Relaxed structures: SnBiO2Br

In SnBiO2Br, every Br atom was replaced by Cl or I. Each began in the structure of SnBiO2Br, and the atoms and the lattice relaxed within its symmetry.

SnBiO2Br (I4mm), relaxed in rev-vdW-DF2 (VASP):
{"group": "I4mm", "cell": {"a": 3.932, "c": 13.005}, "sites": [["Bi", "2a", 0, 0, 0.9985], ["Br", "2a", 0, 0, 0.3666], ["O", "4b", 0, 0.5, 0.0916], ["Sn", "2a", 0, 0, 0.6836]]}

SnBiO2Br (I4mm), relaxed in LDA (SIESTA):
{"group": "I4mm", "cell": {"a": 3.91, "c": 12.419}, "sites": [["Bi", "2a", 0, 0, 0.9947], ["Br", "2a", 0, 0, 0.3632], ["O", "4b", 0, 0.5, 0.093], ["Sn", "2a", 0, 0, 0.688]]}

SnBiO2Cl (I4mm), relaxed in rev-vdW-DF2 (VASP):
{"group": "I4mm", "cell": {"a": 3.897, "c": 12.44}, "sites": [["Bi", "2a", 0, 0, 0.9921], ["Cl", "2a", 0, 0, 0.3705], ["O", "4b", 0, 0.5, 0.0911], ["Sn", "2a", 0, 0, 0.6871]]}

SnBiO2Cl (I4mm), relaxed in LDA (SIESTA):
{"group": "I4mm", "cell": {"a": 3.871, "c": 11.985}, "sites": [["Bi", "2a", 0, 0, 0.9885], ["Cl", "2a", 0, 0, 0.3682], ["O", "4b", 0, 0.5, 0.0924], ["Sn", "2a", 0, 0, 0.6904]]}

SnBiO2I (I4mm), relaxed in rev-vdW-DF2 (VASP):
{"group": "I4mm", "cell": {"a": 3.985, "c": 13.865}, "sites": [["Bi", "2a", 0, 0, 0.0065], ["I", "2a", 0, 0, 0.3638], ["O", "4b", 0, 0.5, 0.0922], ["Sn", "2a", 0, 0, 0.6773]]}

SnBiO2I (I4mm), relaxed in LDA (SIESTA):
{"group": "I4mm", "cell": {"a": 3.96, "c": 13.36}, "sites": [["Bi", "2a", 0, 0, 0.0038], ["I", "2a", 0, 0, 0.3609], ["O", "4b", 0, 0.5, 0.0933], ["Sn", "2a", 0, 0, 0.6807]]}

SnBiO2Cl (I4mm), held on the lattice of SnBiO2Br, relaxed in r2SCAN+rVV10 (VASP):
{"group": "I4mm", "cell": {"a": 3.899, "c": 13.071}, "sites": [["Bi", "2a", 0, 0, 0.9946], ["Cl", "2a", 0, 0, 0.381], ["O", "4b", 0, 0.5, 0.089], ["Sn", "2a", 0, 0, 0.6783]]}

SnBiO2Cl (I4mm), held on the lattice of SnBiO2Br, relaxed in rev-vdW-DF2 (VASP):
{"group": "I4mm", "cell": {"a": 3.931, "c": 13.007}, "sites": [["Bi", "2a", 0, 0, 0.9947], ["Cl", "2a", 0, 0, 0.3779], ["O", "4b", 0, 0.5, 0.0894], ["Sn", "2a", 0, 0, 0.6807]]}

SnBiO2Cl (I4mm), held on the lattice of SnBiO2Br, relaxed in LDA (SIESTA):
{"group": "I4mm", "cell": {"a": 3.91, "c": 12.421}, "sites": [["Bi", "2a", 0, 0, 0.9907], ["Cl", "2a", 0, 0, 0.3746], ["O", "4b", 0, 0.5, 0.0908], ["Sn", "2a", 0, 0, 0.6851]]}
